Relaxed surfaces of AlScW3O12 (P213)

Miller indices refer to the conventional cell with roughly a = 10.6 Å. A slab's termination, or an adsorbate's site, needn't be the most stable one. Unless it was free, the lattice is the bulk crystal's, which may come from another functional.

A (210) slab (12 Al, 144 O, 12 Sc and 36 W atoms), relaxed in r2SCAN with the first 108 atoms held:
204
Lattice="10.6035 0 0 0 23.7102 0 0 0 31.3779" pbc="T T F"
Al 1.717 18.901 11.715
O 4.926 13.705 11.829
O 5.817 19.631 11.767
O 2.955 1.639 11.923
W 7.485 5.568 11.857
W 5.633 9.82 11.894
W 8.42 23.477 12.111
W 4.118 2.937 12.22
O 10.428 15.255 12.192
O 5.815 5.685 12.44
W 6.485 13.956 12.638
O 1.122 20.452 12.647
O 9.482 8.532 12.68
O 2.982 12.138 12.756
O 3.245 18.802 12.849
O 0.505 17.971 12.854
O 0.175 1.801 12.991
O 7.059 12.393 13.245
W 4.97 19.05 13.207
O 8.513 5.331 13.276
O 3.212 6.524 13.36
W 10.272 16.515 13.429
O 1.757 23.173 13.391
O 5.477 10.054 13.645
O 8.547 16.763 13.787
O 5.806 17.595 13.782
O 8.283 23.427 13.88
O 4.18 3.323 13.956
O 6.424 15.113 13.988
W 1.184 21.609 13.998
O 0.513 6.17 14.195
W 9.42 8.918 14.416
O 5.127 20.31 14.444
W 3.118 12.088 14.525
W 0.331 2.035 14.741
O 8.257 10.216 14.713
W 2.183 6.287 14.778
O 10.228 21.861 14.807
O 0.515 15.934 14.869
Al 7.019 16.664 14.921
Sc 6.535 11.304 14.972
O 4.788 12.484 14.968
O 10.089 3.535 15.141
Sc 9.37 5.459 15.137
O 0.376 9.414 15.103
O 2.057 2.173 15.155
O 2.687 10.517 15.241
O 2.09 13.365 15.187
O 2.347 21.068 15.215
O 8.846 7.494 15.303
O 10.099 0.702 15.561
O 2.614 4.772 15.605
O 7.622 18.349 15.579
Al 8.886 22.942 15.622
O 4.797 1.669 15.817
Al 3.584 3.139 15.756
O 2.32 7.732 15.799
O 7.916 21.31 15.772
O 7.989 15.564 16.137
O 3.544 18.587 16.075
O 7.359 0.198 16.223
O 7.649 5.013 16.163
O 7.392 12.716 16.191
Sc 4.069 20.623 16.24
O 4.787 22.546 16.237
O 5.677 16.667 16.275
O 10.09 13.597 16.41
Sc 1.233 14.778 16.405
Al 1.717 9.417 16.457
O 5.817 10.147 16.509
W 5.633 0.336 16.636
O 4.926 4.22 16.571
W 7.485 19.794 16.599
O 2.955 15.865 16.665
O 10.428 5.771 16.934
W 8.42 13.993 16.853
W 4.118 17.163 16.962
O 5.815 19.911 17.182
W 6.485 4.472 17.38
O 1.122 10.968 17.389
O 9.482 22.758 17.422
O 2.982 2.654 17.498
O 0.505 8.487 17.596
O 3.245 9.318 17.591
O 0.175 16.028 17.733
W 4.97 9.566 17.949
O 7.059 2.909 17.987
O 8.513 19.557 18.018
O 1.757 13.689 18.133
O 3.212 20.75 18.102
W 10.272 7.031 18.171
O 5.477 0.57 18.387
O 8.547 7.279 18.529
O 5.806 8.111 18.524
O 8.283 13.943 18.622
O 6.424 5.629 18.73
W 1.184 12.125 18.74
O 4.18 17.55 18.698
O 0.513 20.397 18.937
O 5.127 10.826 19.186
W 9.42 23.144 19.158
W 3.118 2.604 19.267
O 8.257 0.732 19.455
O 10.228 12.377 19.549
W 0.331 16.261 19.484
W 2.183 20.514 19.521
O 0.515 6.45 19.611
Al 7.019 7.18 19.663
O 10.257 1.875 7.2
O 1.199 7.244 7.766
O 9.866 18.258 7.96
O 0.237 11.522 8.056
O 2.376 21.315 8.088
O 3.176 16.203 8.503
W 9.856 2.294 8.808
O 10.167 3.969 9.039
O 8.01 1.972 9.121
W 1.146 7.785 9.38
O 1.492 9.507 9.407
O 0.54 15.525 9.365
O 4.923 21.471 9.467
W 9.41 18.443 9.588
W 3.086 21.427 9.629
W 0.418 11.435 9.74
O 8.03 19.68 9.673
W 2.24 15.831 9.878
O 0.322 1.372 10.002
O 10.059 7.682 10.034
O 8.866 16.843 10.216
O 2.136 11.861 10.262
O 10.152 12.966 10.257
Sc 6.554 20.769 10.298
O 2.429 6.914 10.398
Sc 9.547 14.85 10.414
O 9.796 10.263 10.499
O 0.22 19.004 10.523
O 2.411 22.865 10.486
Al 7.241 2.49 10.568
O 2.879 14.307 10.626
O 2.702 19.964 10.564
O 7.589 4.197 10.709
Al 8.959 8.759 10.97
O 2.254 17.25 10.992
O 7.843 7.106 11.077
O 4.793 11.164 11.066
Al 3.478 12.669 11.115
O 7.323 9.635 11.343
O 7.269 22.363 11.317
O 5.646 2.432 11.367
O 3.549 4.378 11.379
O 7.669 14.469 11.428
Sc 1.246 0.492 11.49
Sc 3.915 6.446 11.526
O 4.815 8.295 11.493
O 8.09 1.477 11.73
O 10.053 23.002 11.684
O 2.788 0.894 19.648
O 4.751 3.079 19.693
Sc 6.548 1.879 19.888
O 2.367 11.612 19.949
O 10.117 17.786 19.885
Sc 9.217 19.636 19.851
O 2.021 16.446 20.035
O 8.851 21.704 19.998
O 0.344 23.649 20.011
O 1.968 3.719 20.061
Al 8.78 13.413 20.263
O 10.095 14.917 20.312
O 2.541 18.975 20.3
O 7.556 8.831 20.386
Al 3.657 17.322 20.408
O 2.287 21.884 20.669
O 8.004 6.117 20.814
O 8.181 11.774 20.752
Al 1.939 23.591 20.81
O 7.712 3.217 20.892
O 5.521 7.078 20.855
O 4.494 15.819 20.879
Sc 4.245 11.231 20.964
O 7.731 19.167 20.98
Sc 1.252 5.313 21.079
O 4.85 13.115 21.121
O 7.438 14.22 21.116
O 3.565 9.238 21.162
O 4.758 18.399 21.344
O 5.624 0.999 21.376
W 7.542 10.251 21.5
W 5.72 14.646 21.637
W 8.388 4.654 21.749
O 2.728 6.401 21.705
W 4.108 7.638 21.789
O 10.225 4.61 21.911
O 5.842 10.556 22.013
O 6.794 16.574 21.97
W 6.447 18.297 21.998
O 2.708 0.399 22.257
O 4.865 22.112 22.339
W 4.555 0.077 22.57
O 8.478 9.878 22.875
O 7.678 4.766 23.289
O 5.538 14.559 23.322
O 4.564 7.823 23.417
O 6.501 18.838 23.612
O 4.956 0.496 24.177

A (110) slab (8 Al, 96 O, 8 Sc and 24 W atoms), relaxed in r2SCAN with the first 84 atoms held:
136
Lattice="10.6035 0 0 0 14.9957 0 0 0 32.5416" pbc="T T F"
O 5.806 13.09 11.847
Al 8.886 3.749 11.902
W 6.485 9.276 11.913
W 10.272 11.954 11.854
O 2.347 1.842 12.108
O 8.547 12.302 12.115
O 7.359 4.856 12.167
W 5.633 5.117 12.515
O 7.916 2.248 12.561
O 4.787 3.568 12.611
O 2.982 7.589 12.6
O 6.424 10.801 12.828
O 7.059 7.985 12.983
Sc 4.069 1.744 13.222
Al 7.019 12.567 13.222
O 7.622 14.373 13.314
O 0.515 11.858 13.404
O 9.482 4.143 13.668
O 3.544 14.757 13.709
W 7.485 1.071 13.825
O 5.477 5.892 14.102
O 5.815 1.367 14.341
W 3.118 8.1 14.294
O 2.09 9.521 14.518
O 5.677 12.998 14.506
O 4.788 8.617 14.589
O 7.989 11.908 14.724
O 3.212 2.454 14.948
Sc 6.535 7.498 14.966
W 4.118 13.686 15.001
O 8.257 6.384 15.064
O 2.955 12.361 15.129
O 8.513 1.295 15.246
W 9.42 5.059 15.193
Sc 1.233 11.247 15.227
O 2.687 6.837 15.47
O 10.09 10.128 15.605
O 0.376 5.746 15.688
O 7.392 9.223 15.676
O 0.513 2.382 15.853
W 8.42 10.644 15.9
O 0.175 12.852 16.092
W 2.183 2.678 16.369
O 8.846 3.988 16.484
O 4.18 14.601 16.526
O 5.817 6.886 16.79
O 2.32 4.371 16.88
Sc 9.37 2.005 16.971
Al 1.717 6.178 16.971
O 1.757 10.76 17.21
O 1.122 7.944 17.366
O 10.089 0.181 17.583
O 2.614 1.501 17.633
O 8.283 11.156 17.594
W 0.331 13.628 17.678
O 2.057 13.889 18.027
O 7.649 1.907 18.085
O 3.245 6.442 18.078
Al 3.584 0 18.292
O 0.505 5.655 18.346
W 4.97 6.791 18.339
W 1.184 9.469 18.281
O 10.428 2.869 18.577
O 4.926 1.284 18.723
O 4.797 13.621 18.814
O 10.099 12.622 18.877
O 10.228 9.963 18.969
O 5.127 8.377 19.115
O 5.806 5.592 19.345
W 6.485 1.778 19.411
W 10.272 4.456 19.352
Al 8.886 11.247 19.4
O 8.547 4.804 19.613
O 2.347 9.34 19.606
O 7.359 12.354 19.665
W 5.633 12.615 20.013
O 2.982 0.091 20.098
O 7.916 9.745 20.059
O 4.787 11.065 20.109
O 6.424 3.303 20.326
O 7.059 0.487 20.481
Al 7.019 5.069 20.72
Sc 4.069 9.242 20.72
O 7.622 6.875 20.811
O 2.804 10.075 7.398
O 0.434 5.471 8.236
O 0.247 9.666 8.456
W 1.931 10.222 8.844
O 1.864 12.041 9.214
O 5.983 14.428 9.342
O 1.319 0.489 9.717
W 0.606 5.638 9.914
Sc 9.622 8.979 9.89
Al 1.757 13.716 9.927
O 1.519 3.563 9.979
O 2.653 9.015 9.998
O 10.332 7.251 10.191
O 2.274 6.317 10.29
O 3.367 13.884 10.475
O 7.727 9.364 10.603
W 1.202 2.009 10.77
O 9.845 4.737 10.804
W 5.101 14.343 10.808
Al 3.5 7.526 10.92
O 10.498 10.371 11.042
O 0.381 13.335 10.961
O 4.941 8.766 11.172
O 4.824 6.15 11.276
O 10.191 2.286 11.425
O 5.173 0.944 11.602
O 0.504 4.317 20.906
O 9.486 11.627 21.082
O 0.024 14.301 21.31
O 3.456 7.419 21.415
W 7.446 8.595 21.353
O 5.537 13.389 21.587
O 5.723 8.972 21.816
W 3.108 0.454 21.852
O 5.519 5.38 21.858
O 7.978 4.407 22.141
W 9.749 13.061 22.175
O 4.8 0.923 22.257
O 2.045 1.878 22.309
Sc 6.707 0.04 22.451
W 4.06 6.136 22.557
Sc 1.269 3.598 22.665
O 8.445 8.837 22.71
O 8.135 13.769 22.758
O 2.738 14.07 22.776
O 2.736 4.911 22.869
O 7.64 1.691 23.193
W 8.36 3.319 23.504
O 0.088 12.565 23.522
O 10.186 3.303 23.649
O 4.467 6.87 24.035
O 7.686 3.944 24.936

A (210) slab (12 Al, 144 O, 12 Sc and 36 W atoms), relaxed in r2SCAN with the first 128 atoms held:
204
Lattice="10.6035 0 0 0 23.7102 0 0 0 32.2281" pbc="T T F"
O 7.649 5.013 11.846
O 7.989 15.564 11.82
O 3.544 18.587 11.758
O 7.359 0.198 11.906
O 7.392 12.716 11.874
Sc 4.069 20.623 11.924
O 4.787 22.546 11.92
O 5.677 16.667 11.958
Al 1.717 9.417 12.14
O 10.09 13.597 12.093
Sc 1.233 14.778 12.088
O 5.817 10.147 12.192
W 5.633 0.336 12.319
O 4.926 4.22 12.254
O 2.955 15.865 12.348
W 7.485 19.794 12.282
W 8.42 13.993 12.536
O 10.428 5.771 12.617
W 4.118 17.163 12.645
O 5.815 19.911 12.866
W 6.485 4.472 13.063
O 1.122 10.968 13.073
O 9.482 22.758 13.105
O 2.982 2.654 13.181
O 0.505 8.487 13.279
O 3.245 9.318 13.274
O 0.175 16.028 13.416
W 4.97 9.566 13.632
O 7.059 2.909 13.67
O 8.513 19.557 13.701
O 1.757 13.689 13.816
O 3.212 20.75 13.785
W 10.272 7.031 13.854
O 5.477 0.57 14.07
O 8.547 7.279 14.212
O 5.806 8.111 14.207
O 8.283 13.943 14.305
O 6.424 5.629 14.414
W 1.184 12.125 14.423
O 4.18 17.55 14.381
O 0.513 20.397 14.621
W 9.42 23.144 14.841
W 3.118 2.604 14.95
O 5.127 10.826 14.869
O 8.257 0.732 15.138
O 10.228 12.377 15.232
W 0.331 16.261 15.167
W 2.183 20.514 15.204
O 0.515 6.45 15.294
Al 7.019 7.18 15.346
Sc 6.535 1.82 15.398
O 4.788 3 15.393
O 0.376 23.64 15.528
O 2.09 3.881 15.612
O 2.347 11.584 15.64
O 2.057 16.399 15.58
O 10.089 17.761 15.566
Sc 9.37 19.685 15.563
O 2.687 1.033 15.666
O 8.846 21.72 15.728
O 7.622 8.865 16.004
Al 8.886 13.458 16.047
O 10.099 14.928 15.986
O 2.614 18.998 16.031
O 7.916 11.825 16.198
O 4.797 15.896 16.242
Al 3.584 17.365 16.181
O 2.32 21.959 16.224
O 3.544 9.103 16.5
O 7.392 3.232 16.616
O 7.989 6.08 16.562
O 7.359 14.425 16.648
O 7.649 19.239 16.588
O 5.677 7.183 16.7
Sc 4.069 11.139 16.666
O 4.787 13.062 16.662
O 10.09 4.113 16.835
Sc 1.233 5.294 16.831
O 5.817 0.663 16.934
Al 1.717 23.643 16.882
W 7.485 10.31 17.025
O 4.926 18.447 16.996
O 2.955 6.381 17.09
W 5.633 14.562 17.062
W 8.42 4.509 17.278
W 4.118 7.679 17.387
O 10.428 19.997 17.359
O 5.815 10.427 17.608
O 1.122 1.484 17.815
O 9.482 13.274 17.847
W 6.485 18.698 17.805
O 2.982 16.881 17.923
O 0.505 22.713 18.021
O 3.245 23.544 18.016
O 0.175 6.544 18.158
W 4.97 0.082 18.374
O 8.513 10.073 18.443
O 7.059 17.135 18.412
O 3.212 11.266 18.527
O 1.757 4.204 18.558
W 10.272 21.257 18.596
O 5.477 14.796 18.812
O 5.806 22.337 18.949
O 8.283 4.459 19.047
O 8.547 21.505 18.954
O 4.18 8.065 19.123
W 1.184 2.641 19.165
O 6.424 19.855 19.156
O 0.513 10.912 19.363
O 5.127 1.342 19.611
W 9.42 13.66 19.583
W 3.118 16.83 19.692
W 0.331 6.777 19.909
W 2.183 11.029 19.946
O 8.257 14.958 19.88
O 10.228 2.893 19.974
O 0.515 20.676 20.036
Sc 6.535 16.046 20.14
O 4.788 17.226 20.135
Al 7.019 21.406 20.088
O 2.057 6.915 20.322
O 10.089 8.277 20.308
Sc 9.37 10.201 20.305
O 0.376 14.156 20.27
O 2.347 2.1 20.382
O 2.687 15.259 20.408
O 2.09 18.107 20.354
O 8.846 12.236 20.47
O 5.732 19.29 7.474
O 1.298 21.433 8.314
O 9.87 8.792 8.398
O 0.246 2.046 8.475
O 2.458 11.888 8.534
O 3.174 6.674 8.917
O 3.748 17.933 8.902
W 5.341 18.582 8.982
O 6.515 17.119 9.358
O 0.539 6.046 9.807
O 1.513 0.071 9.907
W 1.201 22.035 9.906
W 9.409 8.978 10.024
O 8.002 10.208 10.086
W 3.041 12.082 10.115
O 4.877 12.167 10.067
W 0.437 1.93 10.155
W 2.241 6.353 10.307
O 5.406 19.843 10.332
O 10.092 21.911 10.501
O 2.14 2.434 10.664
O 10.152 3.472 10.69
O 8.888 7.384 10.653
Sc 6.53 11.264 10.732
Sc 9.549 5.323 10.845
O 9.772 0.784 10.892
O 2.194 13.537 10.858
Al 7.093 16.863 10.931
O 0.216 9.567 10.953
O 2.672 10.617 11.039
O 2.403 21.176 10.981
O 2.875 4.857 11.098
O 7.946 18.316 11.341
O 2.273 7.826 11.369
Al 8.959 22.99 11.404
O 4.805 1.698 11.488
Al 3.491 3.183 11.542
O 7.888 21.345 11.553
Al 8.793 3.93 20.687
O 10.107 5.415 20.74
O 2.586 9.479 20.675
Al 3.657 7.834 20.824
O 2.644 12.507 20.887
O 7.574 22.998 20.859
O 8.177 2.256 21.13
O 7.704 9.648 21.248
O 7.974 20.206 21.189
O 4.47 6.329 21.336
Al 1.791 13.96 21.297
O 5.518 21.256 21.275
Sc 4.248 1.79 21.383
O 7.496 17.286 21.37
O 4.85 3.641 21.539
Sc 1.228 19.559 21.496
O 7.442 4.679 21.565
O 3.586 23.439 21.575
O 4.79 8.913 21.728
W 7.543 0.76 21.921
O 0.105 10.98 21.896
W 5.739 5.183 22.073
W 8.342 18.741 22.113
O 2.7 20.615 22.142
O 10.178 18.657 22.161
W 4.108 21.846 22.204
O 6.814 7.042 22.321
W 6.502 8.788 22.322
O 5.841 1.067 22.421
O 1.213 13.704 22.871
W 0.04 12.241 23.246
O 8.476 0.439 23.311
O 9.05 12.89 23.326
O 7.76 18.935 23.695
O 5.548 5.067 23.753
O 4.568 22.032 23.83
O 6.6 9.39 23.914
O 0.431 11.534 24.754

A (210) slab (20 Al, 240 O, 20 Sc and 60 W atoms), relaxed in r2SCAN with the first 128 atoms held:
340
Lattice="10.6035 0 0 0 23.7102 0 0 0 41.7122" pbc="T T F"
O 3.544 9.103 16.5
O 7.392 3.232 16.616
O 7.989 6.08 16.562
O 7.359 14.425 16.648
O 7.649 19.239 16.588
O 5.677 7.183 16.7
Sc 4.069 11.139 16.666
O 4.787 13.062 16.662
O 10.09 4.113 16.835
Sc 1.233 5.294 16.831
O 5.817 0.663 16.934
Al 1.717 23.643 16.882
W 7.485 10.31 17.025
O 4.926 18.447 16.996
O 2.955 6.381 17.09
W 5.633 14.562 17.062
W 8.42 4.509 17.278
W 4.118 7.679 17.387
O 10.428 19.997 17.359
O 5.815 10.427 17.608
O 1.122 1.484 17.815
O 9.482 13.274 17.847
W 6.485 18.698 17.805
O 2.982 16.881 17.923
O 0.505 22.713 18.021
O 3.245 23.544 18.016
O 0.175 6.544 18.158
W 4.97 0.082 18.374
O 8.513 10.073 18.443
O 7.059 17.135 18.412
O 3.212 11.266 18.527
O 1.757 4.204 18.558
W 10.272 21.257 18.596
O 5.477 14.796 18.812
O 5.806 22.337 18.949
O 8.283 4.459 19.047
O 8.547 21.505 18.954
O 4.18 8.065 19.123
W 1.184 2.641 19.165
O 6.424 19.855 19.156
O 0.513 10.912 19.363
O 5.127 1.342 19.611
W 9.42 13.66 19.583
W 3.118 16.83 19.692
W 0.331 6.777 19.909
W 2.183 11.029 19.946
O 8.257 14.958 19.88
O 10.228 2.893 19.974
O 0.515 20.676 20.036
Sc 6.535 16.046 20.14
O 4.788 17.226 20.135
Al 7.019 21.406 20.088
O 2.057 6.915 20.322
O 10.089 8.277 20.308
Sc 9.37 10.201 20.305
O 0.376 14.156 20.27
O 2.347 2.1 20.382
O 2.687 15.259 20.408
O 2.09 18.107 20.354
O 8.846 12.236 20.47
O 10.099 5.444 20.728
O 7.622 23.091 20.746
Al 8.886 3.974 20.789
O 2.614 9.514 20.773
O 7.916 2.341 20.94
Al 3.584 7.881 20.923
O 4.797 6.412 20.984
O 2.32 12.474 20.966
O 3.544 23.329 21.242
O 7.649 9.755 21.33
O 7.989 20.306 21.304
Sc 4.069 1.655 21.408
O 4.787 3.578 21.404
O 7.359 4.94 21.39
O 7.392 17.458 21.358
O 5.677 21.409 21.442
Al 1.717 14.159 21.624
O 10.09 18.339 21.577
Sc 1.233 19.52 21.573
O 4.926 8.963 21.738
O 5.817 14.889 21.676
W 7.485 0.826 21.767
W 5.633 5.078 21.804
O 2.955 20.607 21.832
W 8.42 18.735 22.02
O 10.428 10.513 22.101
W 4.118 21.906 22.129
O 5.815 0.943 22.35
W 6.485 9.214 22.547
O 9.482 3.79 22.589
O 1.122 15.71 22.557
O 2.982 7.396 22.665
O 0.505 13.229 22.763
O 3.245 14.06 22.758
O 0.175 20.77 22.9
W 4.97 14.308 23.116
O 8.513 0.589 23.185
O 7.059 7.651 23.154
O 3.212 1.782 23.269
W 10.272 11.773 23.338
O 1.757 18.431 23.3
O 5.477 5.312 23.554
O 8.547 12.021 23.696
O 5.806 12.853 23.691
O 8.283 18.685 23.789
O 6.424 10.371 23.898
W 1.184 16.867 23.907
O 4.18 22.292 23.865
O 0.513 1.428 24.105
W 9.42 4.176 24.325
W 3.118 7.346 24.434
O 5.127 15.568 24.353
O 8.257 5.474 24.622
W 2.183 1.545 24.688
O 10.228 17.119 24.716
W 0.331 21.003 24.651
O 0.515 11.192 24.778
Al 7.019 11.922 24.83
Sc 6.535 6.562 24.882
O 4.788 7.742 24.877
Sc 9.37 0.716 25.047
O 0.376 4.672 25.012
O 2.09 8.623 25.096
O 2.347 16.326 25.124
O 2.057 21.141 25.064
O 10.089 22.503 25.05
O 8.846 2.752 25.212
O 2.687 5.775 25.15
O 4.234 17.935 7.771
O 1.044 21.506 8.189
O 9.952 8.884 8.342
O 0.179 2.089 8.419
O 2.328 11.748 8.516
O 3.242 6.651 8.957
W 4.789 17.966 9.382
O 6.449 17.147 9.554
O 1.454 0.13 9.773
O 0.592 5.98 9.764
W 1.045 22.12 9.782
W 9.371 8.97 9.937
O 4.862 11.937 9.894
O 7.948 10.154 9.988
W 0.384 2.005 10.105
W 3.034 11.914 10.052
O 4.783 19.628 10.096
W 2.265 6.318 10.315
O 8.836 7.339 10.443
O 3.718 17.005 10.43
O 9.977 22.026 10.479
O 10.062 3.519 10.61
O 2.06 2.515 10.656
Sc 6.519 11.238 10.71
Sc 9.532 5.366 10.784
O 2.385 13.424 10.829
O 2.249 21.213 10.808
O 9.795 0.874 10.942
O 0.092 9.519 11.014
O 2.582 10.525 11.066
O 2.938 4.879 11.188
Al 7.1 17.014 11.16
O 4.637 1.758 11.262
O 7.241 0.321 11.415
O 2.191 7.791 11.358
O 7.935 18.535 11.423
Al 8.892 23.128 11.408
Al 3.431 3.178 11.583
O 7.785 21.548 11.553
O 7.438 12.775 11.668
O 8.044 15.606 11.675
Sc 3.884 20.643 11.713
O 4.758 22.59 11.712
O 7.66 5.021 11.77
O 10.154 13.622 11.942
W 5.562 0.422 12.017
Al 1.592 9.345 12.113
O 5.711 10.135 12.133
Sc 1.474 14.545 12.203
O 5.731 16.995 12.25
O 3.123 18.752 12.259
W 7.437 20.017 12.348
O 4.985 4.055 12.357
W 8.493 14.011 12.397
O 10.391 5.765 12.595
O 2.927 15.801 12.611
W 3.965 17.255 12.66
O 5.726 19.98 12.72
W 6.564 4.474 13.045
O 2.868 2.602 13.221
O 1.051 10.882 13.199
O 9.368 23.004 13.176
O 3.186 9.217 13.296
O 0.208 15.887 13.314
O 0.504 8.436 13.365
W 4.889 9.545 13.616
O 7.245 2.991 13.748
O 3.212 20.971 13.733
O 5.617 0.679 13.778
W 10.245 6.988 13.869
O 1.839 13.54 13.881
O 8.315 19.937 13.867
O 8.306 13.906 14.146
O 8.525 7.302 14.201
O 5.78 8.146 14.225
O 6.438 5.668 14.37
O 4.115 17.476 14.416
W 1.151 12.025 14.531
O 0.511 20.431 14.575
O 5.01 10.853 14.808
W 9.421 23.247 14.943
W 3.11 2.587 14.98
W 0.27 16.269 15.057
W 2.201 20.579 15.118
O 10.179 12.395 15.25
Sc 6.527 1.839 15.345
O 0.472 6.381 15.304
Al 7.012 7.168 15.342
O 9.993 17.783 15.313
O 8.271 0.795 15.373
O 4.792 2.994 15.352
O 0.407 0.036 15.534
O 1.951 16.45 15.592
Sc 9.392 19.747 15.578
O 2.743 1.012 15.701
O 2.098 3.855 15.667
O 2.246 11.472 15.794
O 8.939 21.798 15.837
O 10.012 14.969 15.916
O 2.654 19.054 15.94
O 7.613 8.87 16.002
Al 8.863 13.467 16.062
O 7.89 11.834 16.185
Al 3.554 17.401 16.181
O 2.285 21.977 16.211
O 4.775 15.886 16.265
O 10.077 19.679 25.447
O 2.588 0.021 25.527
O 7.587 13.589 25.501
Al 8.855 18.165 25.531
Al 3.561 22.099 25.65
O 2.311 2.985 25.71
O 7.955 16.511 25.772
O 4.711 20.597 25.796
O 7.548 0.383 25.918
O 3.637 13.767 25.876
O 7.4 8 26.045
O 8.044 10.843 26.011
Sc 4.09 15.818 26.134
O 7.253 19.116 26.121
O 5.708 11.819 26.178
O 2.969 11.06 26.339
Al 1.71 4.687 26.37
O 5.774 5.474 26.408
O 10.094 8.861 26.36
Sc 1.225 10.016 26.367
O 4.691 17.783 26.399
O 4.877 23.17 26.462
W 7.503 14.986 26.594
W 8.411 9.268 26.732
W 5.572 19.296 26.655
W 4.119 12.318 26.769
O 10.312 1.002 26.905
O 5.813 15.134 27.138
W 6.453 23.54 27.181
O 1.136 6.187 27.342
O 9.417 18.089 27.297
O 0.478 3.709 27.487
O 3.224 4.553 27.511
O 3.005 21.659 27.567
W 4.943 4.867 27.843
O 3.014 15.628 27.845
O 7.141 22.025 27.831
O 0.315 11.176 27.934
O 1.943 8.864 27.964
O 8.514 14.594 27.979
W 10.191 2.31 28.096
O 5.806 3.419 28.348
O 8.488 2.638 28.416
O 5.51 19.678 28.398
O 6.352 0.973 28.513
O 8.169 9.253 28.491
O 4.066 12.561 28.536
W 1.262 7.382 28.667
O 0.424 15.586 28.992
O 5.089 6.09 29.118
W 9.266 18.311 29.052
O 8.229 19.764 29.101
W 3.192 21.555 29.315
O 10.287 7.8 29.355
W 2.136 15.548 29.365
O 8.425 16.813 29.454
O 0.429 18.571 29.462
Sc 6.776 21.021 29.509
O 0.41 1.72 29.579
Al 6.894 2.51 29.599
W 0.26 11.433 29.696
O 4.852 21.944 29.77
O 2.358 6.834 29.942
O 10.059 12.975 30.001
Sc 9.186 14.922 29.999
O 2.742 19.959 30.037
O 2.137 22.791 30.044
Al 8.733 8.677 30.13
O 2.483 14.018 30.159
O 1.939 11.534 30.297
Al 3.591 12.438 30.304
O 2.634 17.03 30.289
O 7.493 4.065 30.354
O 8.239 6.977 30.524
O 9.939 10.097 30.45
O 7.884 1.33 30.647
Al 1.799 18.551 30.553
O 5.394 2.337 30.698
O 4.494 10.981 30.771
Sc 4.23 6.489 30.928
O 7.551 14.352 30.904
O 7.687 22.142 30.883
Sc 1.218 0.617 31.003
O 4.76 8.336 31.102
O 7.361 9.34 31.056
O 4.676 13.539 31.233
O 3.534 4.516 31.269
O 9.02 18.56 31.282
W 7.567 5.537 31.397
W 5.686 9.85 31.607
O 10.085 15.938 31.617
O 2.646 1.701 31.725
W 8.336 23.652 31.66
W 4.069 2.885 31.775
O 10.163 23.628 31.819
O 5.894 5.875 31.948
O 6.756 11.725 31.94
W 6.346 13.445 31.93
O 1.147 18.418 32.158
W 10.091 17.599 32.331
O 8.544 5.205 32.755
O 7.63 0.107 33.196
O 5.481 9.766 33.293
O 4.65 2.971 33.37
O 6.346 14.06 33.524
O 9.536 17.63 33.942
